Relaxed structures: C2/m AlNbO4(110) on F-43m ZnTe(110)

2 cells of AlNbO4(110) on 3 of ZnTe(110), with [1-12] along [1-1-2]; the film is strained by +2.6% and −2.4% in the plane and −0.3% along its normal. The learned potential PET-MAD placed the film on the substrate, for up to three pairs of terminations. DFT then relaxed up to 6 Å on each side of the interface, with the rest of the substrate held and the rest of the film rigid, and the same atoms of each slab alone.

The interface (24 Al, 24 Nb, 96 O, 27 Te and 27 Zn atoms), relaxed in r2SCAN+rVV10:
198
Lattice="4.303 6.0853 0 -8.606 6.0853 0 0 0 53.76" pbc="T T F"
Te -2.155 4.4 7.22
Te 2.148 4.4 7.22
Te -2.155 10.485 7.22
Zn -4.308 5.62 7.948
Zn -0.005 5.62 7.948
Zn -4.308 11.705 7.948
Zn -2.153 3.059 9.481
Zn 2.15 3.059 9.481
Zn -2.153 9.144 9.481
Te -0.003 1.528 9.585
Te -4.306 7.613 9.585
Te -0.003 7.614 9.585
Te -2.151 4.547 11.689
Te 2.152 4.547 11.689
Zn -4.302 6.075 11.732
Zn 0.001 6.075 11.732
Te -2.151 10.633 11.689
Zn -4.302 12.16 11.732
Te 0 1.521 13.855
Zn -2.151 3.043 13.855
Zn 2.151 3.043 13.855
Te -4.303 7.607 13.855
Te 0 7.607 13.855
Zn -2.151 9.128 13.855
Zn 0 0 16.007
Te -6.454 4.564 16.007
Te -2.151 4.564 16.007
Te 2.151 4.564 16.007
Zn -4.303 6.085 16.007
Zn 0 6.085 16.007
Te 0 1.521 18.158
Zn -2.151 3.043 18.158
Zn 2.151 3.043 18.158
Te -4.303 7.607 18.158
Te 0 7.607 18.158
Zn -2.151 9.128 18.158
Te -2.14 4.608 20.246
Te 2.099 4.528 20.307
Te -6.433 4.588 20.286
Zn -4.292 6.129 20.339
Zn -4.332 12.1 20.273
Zn -0.001 6.138 20.364
Zn -2.073 3.081 22.342
Zn -6.553 8.966 22.358
Te -0.071 1.359 22.482
Te -4.262 7.689 22.477
Te 0.03 7.699 22.517
Zn -2.108 9.231 22.472
Te 1.844 4.401 24.468
Te -1.998 4.524 24.468
Zn -4.125 5.987 24.458
Te -6.386 4.654 24.617
Zn 3.996 5.922 24.643
Zn -0.027 6.354 24.809
O 2.975 6.746 26.25
O -3.746 6.734 26.299
O 0.281 7.652 26.457
O -6.197 7.757 26.691
Al -2.233 2.251 26.851
O -0.539 2.966 26.936
Al -4.46 8.301 27.036
Nb 1.223 3.266 27.126
O -2.763 8.935 27.149
Nb -1.029 9.364 27.165
O -3.197 3.834 27.307
O -5.204 9.978 27.308
O 1.119 5.082 27.725
O -5.416 5.031 27.804
Nb -3.228 5.671 27.836
Nb 3.259 5.708 27.856
O -1.461 6.019 27.94
O -7.901 6.049 28.064
Al 0.214 6.646 28.239
Al -6.261 6.683 28.312
O 1.978 7.419 28.463
O -4.481 7.37 28.576
O -0.613 8.361 28.775
O 1.51 2.377 28.856
O -3.505 5.486 29.805
O 2.913 5.517 29.819
O 0.29 6.482 30.145
O -6.175 6.492 30.182
Al -4.374 7.197 30.423
Al 2.077 7.193 30.382
O -0.579 1.808 30.617
O -2.701 7.874 30.61
Nb 1.167 2.17 30.748
Nb -0.954 8.234 30.723
O -3.088 2.708 30.885
O -5.231 8.794 30.911
O -5.328 3.936 31.292
O 1.123 3.946 31.331
Nb -3.143 4.498 31.462
Nb -5.295 10.583 31.462
O -1.393 4.85 31.586
O -3.545 10.935 31.586
Al -6.186 5.523 31.816
Al 0.269 5.523 31.816
O -4.414 6.243 32.035
O 2.041 6.243 32.035
O -7.038 7.245 32.369
O -0.583 7.245 32.369
O -3.481 4.333 33.382
O 2.973 4.333 33.382
O -6.106 5.334 33.719
O 0.348 5.334 33.719
Al -4.333 6.054 33.938
Al 2.121 6.054 33.938
O -0.52 0.641 34.168
O -2.671 6.726 34.168
Nb -7.376 7.078 34.288
Nb -0.921 7.078 34.288
O -5.185 7.642 34.435
O 1.269 7.642 34.435
O 1.18 2.765 34.878
O -0.971 8.851 34.878
Nb -3.085 3.33 35.021
Nb -5.237 9.416 35.021
O -1.335 3.682 35.145
O -3.486 9.767 35.145
Al -6.128 4.356 35.375
Al 0.327 4.356 35.375
O -4.356 5.076 35.594
O 2.099 5.076 35.594
O -6.98 6.077 35.928
O -0.525 6.077 35.928
O -3.423 3.165 36.941
O -5.575 9.25 36.941
O 0.406 4.166 37.278
O -1.745 10.251 37.278
Al -4.275 4.886 37.497
Al 2.179 4.886 37.497
O -2.613 5.559 37.727
O 3.841 5.559 37.727
Nb -7.318 5.91 37.847
Nb -0.864 5.91 37.847
O -5.127 6.474 37.994
O 1.327 6.474 37.994
O -7.368 7.683 38.437
O -0.913 7.683 38.437
Nb -3.027 2.162 38.58
Nb -5.179 8.248 38.58
O -1.277 2.514 38.704
O -3.429 8.6 38.704
Al 0.385 3.188 38.934
Al -1.767 9.273 38.934
O -4.298 3.908 39.153
O 2.157 3.908 39.153
O -6.922 4.909 39.487
O -0.467 4.909 39.487
O -5.517 8.082 40.5
O 0.938 8.082 40.5
O 0.464 2.998 40.837
O -1.687 9.084 40.837
Al -4.217 3.719 41.056
Al 2.237 3.719 41.056
O -2.555 4.391 41.286
O -4.707 10.476 41.286
Nb -0.805 4.743 41.407
Nb -2.957 10.828 41.407
O -5.069 5.306 41.553
O 1.385 5.306 41.553
O -7.303 6.536 41.968
O -0.848 6.536 41.968
Nb -5.112 7.084 42.075
Nb 1.343 7.084 42.075
O -1.216 1.343 42.193
O -3.368 7.429 42.193
Al 0.421 2.054 42.479
Al -1.73 8.139 42.479
O -6.39 8.825 42.737
O 0.064 8.825 42.737
O -0.437 3.761 43.071
O -2.588 9.846 43.071
O -5.336 6.803 43.995
O 1.119 6.803 43.995
O 0.499 1.793 44.334
O -1.652 7.878 44.334
Al -6.387 8.762 44.64
Al 0.067 8.762 44.64
O -2.554 3.221 44.88
O -4.706 9.306 44.88
Nb -0.78 3.531 45.125
Nb -2.932 9.617 45.125
O -5.119 4.196 45.181
O 1.335 4.196 45.181
Nb -5.21 6.056 45.647
Nb 1.245 6.056 45.647
O -7.316 5.352 45.828
O -0.862 5.352 45.828
Al 0.39 0.911 45.935
Al -1.761 6.996 45.935
O -3.461 6.25 46.152
O 2.993 6.25 46.152
O -6.401 7.565 46.192
O 0.053 7.565 46.192
O -0.351 2.485 46.561
O -2.502 8.57 46.561

The strained slab of C2/m AlNbO4(110) alone (24 Al, 24 Nb and 96 O atoms), relaxed in r2SCAN+rVV10:
144
Lattice="4.303 6.0853 0 -8.606 6.0853 0 0 0 33.6" pbc="T T F"
O -3.608 6.726 6.67
O 2.846 6.726 6.67
O -0.498 2.947 7.103
O -6.165 7.717 7.055
O 0.29 7.717 7.054
O -2.649 9.031 7.104
Al -2.198 2.208 7.303
Al -4.35 8.293 7.303
O -3.1 3.852 7.412
O -5.251 9.938 7.412
Nb 1.255 3.149 7.569
Nb -0.896 9.234 7.569
O -5.302 5.016 8.043
O 1.152 5.017 8.042
Nb -3.196 5.675 8.111
Nb 3.258 5.675 8.111
O -7.883 6.021 8.367
O -1.429 6.021 8.366
Al -6.189 6.528 8.592
Al 0.265 6.529 8.592
O -4.445 7.406 8.902
O 2.009 7.406 8.902
O 1.372 2.438 9.241
O -0.778 8.522 9.24
O -3.531 5.44 10.162
O 2.923 5.44 10.162
O -6.18 6.469 10.492
O 0.274 6.469 10.492
Al -4.379 7.143 10.754
Al 2.075 7.143 10.754
O -0.585 1.758 11.042
O -2.737 7.844 11.042
Nb 1.153 2.132 11.155
Nb -0.999 8.217 11.155
O -3.112 2.667 11.261
O -5.263 8.752 11.261
O -5.35 3.903 11.725
O 1.105 3.903 11.725
Nb -3.15 4.46 11.825
Nb -5.302 10.545 11.825
O -1.4 4.812 11.949
O -3.551 10.897 11.949
Al -6.193 5.486 12.179
Al 0.262 5.486 12.179
O -4.421 6.205 12.399
O 2.034 6.205 12.399
O -7.045 7.207 12.733
O -0.59 7.207 12.733
O -3.488 4.295 13.745
O 2.966 4.295 13.745
O -6.113 5.296 14.082
O 0.341 5.296 14.082
Al -4.34 6.016 14.302
Al 2.114 6.016 14.302
O -0.527 0.603 14.531
O -2.678 6.689 14.531
Nb -7.383 7.04 14.652
Nb -0.928 7.04 14.652
O -5.192 7.604 14.799
O 1.262 7.604 14.799
O 1.173 2.727 15.241
O -0.978 8.813 15.241
Nb -3.092 3.292 15.384
Nb -5.244 9.378 15.384
O -1.342 3.644 15.508
O -3.494 9.73 15.508
Al 0.32 4.318 15.738
Al -1.832 10.403 15.738
O -4.363 5.038 15.957
O 2.092 5.038 15.957
O -6.987 6.039 16.292
O -0.532 6.039 16.292
O -3.43 3.127 17.304
O -5.582 9.212 17.304
O 0.399 4.128 17.641
O -1.752 10.213 17.641
Al -4.282 4.849 17.861
Al 2.172 4.849 17.861
O -2.62 5.521 18.09
O 3.834 5.521 18.09
Nb -7.325 5.872 18.211
Nb -0.871 5.872 18.211
O -5.134 6.436 18.358
O 1.32 6.436 18.358
O -7.375 7.645 18.8
O -0.92 7.645 18.8
Nb -5.186 8.21 18.944
Nb 1.269 8.21 18.944
O -1.284 2.476 19.067
O -3.435 8.562 19.067
Al 0.378 3.15 19.297
Al -1.774 9.235 19.297
O -4.305 3.87 19.517
O 2.15 3.87 19.517
O -0.474 4.871 19.851
O -2.626 10.957 19.851
O -5.524 8.045 20.863
O 0.931 8.045 20.863
O 0.457 2.96 21.2
O -1.694 9.046 21.2
Al -4.224 3.681 21.42
Al 2.23 3.681 21.42
O -2.562 4.353 21.649
O -4.714 10.438 21.649
Nb -0.812 4.705 21.77
Nb -2.964 10.79 21.77
O -5.076 5.269 21.917
O 1.378 5.269 21.917
O -7.31 6.498 22.332
O -0.855 6.498 22.332
Nb -5.119 7.046 22.439
Nb 1.336 7.046 22.439
O -1.223 1.306 22.556
O -3.375 7.391 22.556
Al 0.414 2.016 22.843
Al -1.737 8.101 22.843
O -6.397 8.787 23.101
O 0.058 8.787 23.101
O -0.444 3.723 23.435
O -2.595 9.808 23.435
O -5.343 6.765 24.358
O 1.112 6.765 24.358
O 0.492 1.755 24.697
O -1.659 7.841 24.697
Al -6.394 8.724 25.003
Al 0.06 8.724 25.003
O -2.561 3.183 25.243
O -4.713 9.268 25.243
Nb -0.787 3.493 25.488
O -5.126 4.158 25.544
O 1.328 4.158 25.544
Nb -2.939 9.579 25.488
Nb -5.216 6.019 26.011
Nb 1.238 6.019 26.011
O -7.323 5.314 26.191
O -0.869 5.314 26.191
Al 0.383 0.873 26.298
Al -1.768 6.958 26.298
O -3.468 6.212 26.515
O 2.986 6.212 26.515
O -6.408 7.527 26.555
O 0.046 7.527 26.555
O -0.358 2.447 26.924
O -2.509 8.532 26.924
